Relaxed structures from a DFT study of COS adsorbed on Ir(111), with a quarter layer of O in fcc hollows (2×2)

They can include metastable forms and reference structures, such as a clean host or a free molecule. Learned potentials proposed many of the starting structures, and made any amorphous part.

A slab (CIr64O5S), relaxed in r2SCAN+rVV10 with the first 32 atoms held:
71
Lattice="10.8437 0 0 -5.4218 9.3909 0 0 0 25" pbc="T T F"
Ir 0 1.565 5
Ir 2.711 1.565 5
Ir 5.422 1.565 5
Ir 8.133 1.565 5
Ir -1.355 3.913 5
Ir 1.355 3.913 5
Ir 4.066 3.913 5
Ir 6.777 3.913 5
Ir -2.711 6.261 5
Ir 0 6.261 5
Ir 2.711 6.261 5
Ir 5.422 6.261 5
Ir -4.066 8.608 5
Ir -1.355 8.608 5
Ir 1.355 8.608 5
Ir 4.066 8.608 5
Ir 1.355 0.783 7.213
Ir 4.066 0.783 7.213
Ir 6.777 0.783 7.213
Ir 9.488 0.783 7.213
Ir 0 3.13 7.213
Ir 2.711 3.13 7.213
Ir 5.422 3.13 7.213
Ir 8.133 3.13 7.213
Ir -1.355 5.478 7.213
Ir 1.355 5.478 7.213
Ir 4.066 5.478 7.213
Ir 6.777 5.478 7.213
Ir -2.711 7.826 7.213
Ir 0 7.826 7.213
Ir 2.711 7.826 7.213
Ir 5.422 7.826 7.213
Ir 2.711 0.005 9.382
Ir -1.352 2.346 9.383
Ir 1.359 2.338 9.411
Ir 6.78 2.345 9.402
Ir 4.071 2.351 9.388
Ir -2.704 4.688 9.384
Ir 0.012 4.684 9.394
Ir 2.718 4.693 9.413
Ir 5.412 4.686 9.401
Ir -1.358 7.042 9.399
Ir 1.372 7.041 9.405
Ir 4.071 7.039 9.424
Ir 6.777 7.037 9.376
Ir -5.415 9.385 9.373
Ir 0.007 9.388 9.377
Ir 2.714 9.386 9.382
Ir -0.031 6.265 11.545
Ir 2.66 1.518 11.616
Ir 0.019 1.56 11.618
Ir 5.49 1.586 11.635
Ir 8.09 1.593 11.638
Ir -1.316 3.923 11.559
Ir 1.333 3.913 11.627
Ir 4.048 3.929 11.629
Ir 6.777 3.853 11.633
Ir -2.669 6.285 11.629
Ir 2.71 6.301 11.605
Ir 5.411 6.284 11.612
Ir -1.357 8.534 11.627
Ir -4.067 8.594 11.563
Ir 1.351 8.591 11.552
Ir 4.083 8.584 11.614
O 4.11 0.753 12.846
O 9.471 0.787 12.882
O 6.793 5.464 12.866
S 2.703 3.624 13.487
O 2.67 6.371 13.671
C 2.656 5.364 14.442
O 2.624 5.248 15.624

A slab (CIr64O5S), relaxed in r2SCAN+rVV10 with the first 32 atoms held:
71
Lattice="10.8437 0 0 -5.4218 9.3909 0 0 0 25" pbc="T T F"
Ir 0 1.565 5
Ir 2.711 1.565 5
Ir 5.422 1.565 5
Ir 8.133 1.565 5
Ir -1.355 3.913 5
Ir 1.355 3.913 5
Ir 4.066 3.913 5
Ir 6.777 3.913 5
Ir -2.711 6.261 5
Ir 0 6.261 5
Ir 2.711 6.261 5
Ir 5.422 6.261 5
Ir -4.066 8.608 5
Ir -1.355 8.608 5
Ir 1.355 8.608 5
Ir 4.066 8.608 5
Ir 1.355 0.783 7.213
Ir 4.066 0.783 7.213
Ir 6.777 0.783 7.213
Ir 9.488 0.783 7.213
Ir 0 3.13 7.213
Ir 2.711 3.13 7.213
Ir 5.422 3.13 7.213
Ir 8.133 3.13 7.213
Ir -1.355 5.478 7.213
Ir 1.355 5.478 7.213
Ir 4.066 5.478 7.213
Ir 6.777 5.478 7.213
Ir -2.711 7.826 7.213
Ir 0 7.826 7.213
Ir 2.711 7.826 7.213
Ir 5.422 7.826 7.213
Ir 1.361 2.346 9.395
Ir 4.075 2.347 9.376
Ir 6.783 2.338 9.391
Ir -1.352 2.355 9.374
Ir -2.707 4.699 9.391
Ir 0.004 4.703 9.392
Ir 2.72 4.695 9.37
Ir 5.421 4.69 9.372
Ir -4.058 7.037 9.391
Ir -1.35 7.044 9.416
Ir 1.353 7.045 9.409
Ir 4.064 7.043 9.398
Ir -5.41 9.38 9.37
Ir -2.698 9.384 9.394
Ir 0.004 9.384 9.403
Ir 2.704 9.381 9.386
Ir 4.068 3.913 11.546
Ir -4.093 8.625 11.549
Ir 0.068 1.602 11.618
Ir 2.649 1.61 11.63
Ir 5.477 1.626 11.623
Ir 8.081 1.615 11.614
Ir 1.364 3.836 11.628
Ir 6.769 3.85 11.62
Ir -1.351 3.879 11.552
Ir 2.784 6.275 11.624
Ir 5.361 6.284 11.629
Ir 4.086 8.543 11.615
Ir -2.708 6.26 11.707
Ir -0.03 6.257 11.703
Ir -1.375 8.583 11.703
Ir 1.392 8.627 11.763
O 9.503 0.795 12.827
O 4.067 0.896 12.859
O 1.449 5.414 12.864
O 6.677 5.413 12.879
S -1.383 7.03 13.396
C 1.475 8.679 13.599
O 1.531 8.713 14.743

A slab (CIr64O5S), relaxed in rev-vdW-DF2 with the first 32 atoms held:
71
Lattice="10.9141 0 0 -5.4571 9.4519 0 0 0 25.1625" pbc="T T F"
Ir 0 1.575 5.032
Ir 2.729 1.575 5.032
Ir 5.457 1.575 5.032
Ir 8.186 1.575 5.032
Ir -1.364 3.938 5.032
Ir 1.364 3.938 5.032
Ir 4.092 3.938 5.032
Ir 6.821 3.938 5.032
Ir -2.729 6.302 5.032
Ir 0 6.302 5.032
Ir 2.729 6.302 5.032
Ir 5.457 6.302 5.032
Ir -4.092 8.664 5.032
Ir -1.364 8.664 5.032
Ir 1.364 8.664 5.032
Ir 4.092 8.664 5.032
Ir 1.364 0.788 7.26
Ir 4.092 0.788 7.26
Ir 6.821 0.788 7.26
Ir 9.55 0.788 7.26
Ir 0 3.15 7.26
Ir 2.729 3.15 7.26
Ir 5.457 3.15 7.26
Ir 8.186 3.15 7.26
Ir -1.364 5.514 7.26
Ir 1.364 5.514 7.26
Ir 4.092 5.514 7.26
Ir 6.821 5.514 7.26
Ir -2.729 7.877 7.26
Ir 0 7.877 7.26
Ir 2.729 7.877 7.26
Ir 5.457 7.877 7.26
Ir 10.912 0.001 9.434
Ir -1.364 2.372 9.445
Ir 4.096 2.363 9.439
Ir -2.718 4.727 9.439
Ir 2.732 4.726 9.434
Ir 5.456 4.725 9.44
Ir -4.09 7.092 9.439
Ir -2.725 9.445 9.438
Ir 1.363 2.363 9.456
Ir 6.823 2.361 9.461
Ir 0.005 4.734 9.456
Ir -1.348 7.087 9.49
Ir 1.368 7.087 9.467
Ir 4.091 7.093 9.456
Ir 0.018 9.44 9.459
Ir 2.72 9.448 9.461
Ir 4.088 3.939 11.627
Ir -1.367 3.958 11.639
Ir -4.122 8.674 11.63
Ir 0.041 1.613 11.702
Ir 2.66 1.612 11.698
Ir 5.5 1.633 11.702
Ir 8.127 1.626 11.701
Ir 1.359 3.846 11.693
Ir 6.818 3.889 11.703
Ir -2.73 6.336 11.693
Ir 2.812 6.325 11.692
Ir 5.401 6.332 11.707
Ir -1.442 8.648 11.682
Ir 4.085 8.602 11.696
Ir 1.342 8.666 11.713
Ir -0.115 6.36 11.856
O 4.072 0.834 12.928
O 9.543 0.79 12.919
O 1.448 5.444 12.892
O 6.801 5.508 12.943
C -0.211 7.103 13.846
S 0.996 8.407 13.974
O -0.87 6.612 14.711

A slab (CIr64O5S), relaxed in vdW-DF2 with the first 32 atoms held:
71
Lattice="11.2731 0 0 -5.6365 9.7628 0 0 0 25.99" pbc="T T F"
Ir 0 1.627 5.198
Ir 2.818 1.627 5.198
Ir 5.637 1.627 5.198
Ir 8.455 1.627 5.198
Ir -1.409 4.068 5.198
Ir 1.409 4.068 5.198
Ir 4.227 4.068 5.198
Ir 7.045 4.068 5.198
Ir -2.818 6.509 5.198
Ir 0 6.509 5.198
Ir 2.818 6.509 5.198
Ir 5.637 6.509 5.198
Ir -4.227 8.949 5.198
Ir -1.409 8.949 5.198
Ir 1.409 8.949 5.198
Ir 4.227 8.949 5.198
Ir 1.409 0.814 7.499
Ir 4.227 0.814 7.499
Ir 7.045 0.814 7.499
Ir 9.864 0.814 7.499
Ir 0 3.254 7.499
Ir 2.818 3.254 7.499
Ir 5.637 3.254 7.499
Ir 8.455 3.254 7.499
Ir -1.409 5.695 7.499
Ir 1.409 5.695 7.499
Ir 4.227 5.695 7.499
Ir 7.045 5.695 7.499
Ir -2.818 8.136 7.499
Ir 0 8.136 7.499
Ir 2.818 8.136 7.499
Ir 5.637 8.136 7.499
Ir 11.269 0.002 9.732
Ir 4.231 2.439 9.739
Ir -1.409 2.451 9.748
Ir -2.804 4.882 9.737
Ir 2.819 4.883 9.732
Ir 5.634 4.882 9.738
Ir -4.225 7.325 9.739
Ir -2.812 9.755 9.736
Ir 1.404 2.445 9.761
Ir 7.046 2.44 9.767
Ir 0 4.901 9.765
Ir -1.4 7.324 9.788
Ir 1.41 7.323 9.775
Ir 4.222 7.329 9.759
Ir 0.025 9.744 9.768
Ir 2.807 9.759 9.772
Ir -1.408 4.103 12.018
Ir 4.223 4.066 11.994
Ir -4.266 8.963 12.002
Ir 0.078 1.685 12.102
Ir 2.703 1.69 12.104
Ir 5.721 1.714 12.107
Ir 8.353 1.718 12.108
Ir 1.401 3.934 12.086
Ir 7.042 3.99 12.106
Ir 2.94 6.548 12.08
Ir -2.787 6.57 12.104
Ir 5.545 6.563 12.113
Ir 4.222 8.839 12.097
Ir -1.511 8.891 12.068
Ir 1.381 8.946 12.115
Ir -0.173 6.606 12.341
O 9.847 0.819 13.231
O 4.208 0.856 13.236
O 1.498 5.623 13.207
O 7.019 5.695 13.283
C -0.104 7.33 14.383
S 1.092 8.681 14.454
O -0.709 6.83 15.283

A slab (CIr64O5S), relaxed in rev-vdW-DF2 with the first 32 atoms held:
71
Lattice="10.9141 0 0 -5.4571 9.4519 0 0 0 25.1625" pbc="T T F"
Ir 0 1.575 5.032
Ir 2.729 1.575 5.032
Ir 5.457 1.575 5.032
Ir 8.186 1.575 5.032
Ir -1.364 3.938 5.032
Ir 1.364 3.938 5.032
Ir 4.092 3.938 5.032
Ir 6.821 3.938 5.032
Ir -2.729 6.302 5.032
Ir 0 6.302 5.032
Ir 2.729 6.302 5.032
Ir 5.457 6.302 5.032
Ir -4.092 8.664 5.032
Ir -1.364 8.664 5.032
Ir 1.364 8.664 5.032
Ir 4.092 8.664 5.032
Ir 1.364 0.788 7.26
Ir 4.092 0.788 7.26
Ir 6.821 0.788 7.26
Ir 9.55 0.788 7.26
Ir 0 3.15 7.26
Ir 2.729 3.15 7.26
Ir 5.457 3.15 7.26
Ir 8.186 3.15 7.26
Ir -1.364 5.514 7.26
Ir 1.364 5.514 7.26
Ir 4.092 5.514 7.26
Ir 6.821 5.514 7.26
Ir -2.729 7.877 7.26
Ir 0 7.877 7.26
Ir 2.729 7.877 7.26
Ir 5.457 7.877 7.26
Ir -1.362 2.37 9.435
Ir 4.101 2.363 9.438
Ir 2.736 4.727 9.432
Ir 5.456 4.722 9.434
Ir -5.447 9.442 9.431
Ir 2.72 9.442 9.448
Ir 1.369 2.362 9.462
Ir 6.827 2.354 9.458
Ir -2.726 4.731 9.453
Ir 0.004 4.734 9.454
Ir -4.085 7.082 9.454
Ir -1.359 7.089 9.482
Ir 1.36 7.092 9.471
Ir 4.09 7.088 9.465
Ir -2.715 9.445 9.456
Ir 0.002 9.445 9.465
Ir -1.36 3.904 11.626
Ir 4.094 3.939 11.619
Ir -4.12 8.681 11.624
Ir 0.062 1.609 11.691
Ir 2.671 1.618 11.704
Ir 5.507 1.635 11.695
Ir 8.139 1.623 11.686
Ir 1.371 3.867 11.7
Ir 6.813 3.878 11.693
Ir 2.798 6.314 11.697
Ir 5.399 6.323 11.702
Ir 4.113 8.606 11.687
Ir -2.732 6.298 11.774
Ir -0.022 6.293 11.77
Ir -1.385 8.649 11.771
Ir 1.4 8.683 11.834
O 9.565 0.8 12.921
O 4.094 0.904 12.953
O 1.461 5.448 12.957
O 6.72 5.447 12.969
S -1.391 7.076 13.47
C 1.479 8.739 13.682
O 1.532 8.775 14.835

A slab (CIr64O5S), relaxed in vdW-DF2 with the first 32 atoms held:
71
Lattice="11.2731 0 0 -5.6365 9.7628 0 0 0 25.99" pbc="T T F"
Ir 0 1.627 5.198
Ir 2.818 1.627 5.198
Ir 5.637 1.627 5.198
Ir 8.455 1.627 5.198
Ir -1.409 4.068 5.198
Ir 1.409 4.068 5.198
Ir 4.227 4.068 5.198
Ir 7.045 4.068 5.198
Ir -2.818 6.509 5.198
Ir 0 6.509 5.198
Ir 2.818 6.509 5.198
Ir 5.637 6.509 5.198
Ir -4.227 8.949 5.198
Ir -1.409 8.949 5.198
Ir 1.409 8.949 5.198
Ir 4.227 8.949 5.198
Ir 1.409 0.814 7.499
Ir 4.227 0.814 7.499
Ir 7.045 0.814 7.499
Ir 9.864 0.814 7.499
Ir 0 3.254 7.499
Ir 2.818 3.254 7.499
Ir 5.637 3.254 7.499
Ir 8.455 3.254 7.499
Ir -1.409 5.695 7.499
Ir 1.409 5.695 7.499
Ir 4.227 5.695 7.499
Ir 7.045 5.695 7.499
Ir -2.818 8.136 7.499
Ir 0 8.136 7.499
Ir 2.818 8.136 7.499
Ir 5.637 8.136 7.499
Ir -1.41 2.447 9.736
Ir 4.234 2.44 9.736
Ir 2.826 4.882 9.73
Ir 5.633 4.878 9.731
Ir -5.625 9.751 9.731
Ir 1.41 2.44 9.765
Ir 7.048 2.431 9.759
Ir -2.815 4.891 9.758
Ir 0.003 4.899 9.761
Ir -4.216 7.312 9.759
Ir -1.405 7.325 9.78
Ir 1.4 7.326 9.784
Ir 4.22 7.325 9.765
Ir -2.797 9.753 9.765
Ir 0 9.752 9.776
Ir 2.807 9.752 9.755
Ir -1.404 4.024 11.995
Ir 4.229 4.068 11.986
Ir -4.26 8.97 11.992
Ir 0.114 1.691 12.092
Ir 2.725 1.694 12.108
Ir 5.718 1.71 12.1
Ir 8.355 1.709 12.083
Ir 1.418 3.959 12.104
Ir 7.034 3.978 12.1
Ir 2.923 6.539 12.101
Ir 5.545 6.545 12.109
Ir 4.25 8.828 12.088
Ir -2.794 6.52 12.174
Ir -0.067 6.522 12.165
Ir -1.433 8.888 12.166
Ir 1.455 8.973 12.266
O 9.88 0.826 13.21
O 4.224 0.927 13.282
O 1.5 5.632 13.286
O 6.939 5.63 13.318
S -1.449 7.305 13.943
C 1.516 9.019 14.14
O 1.552 9.044 15.296
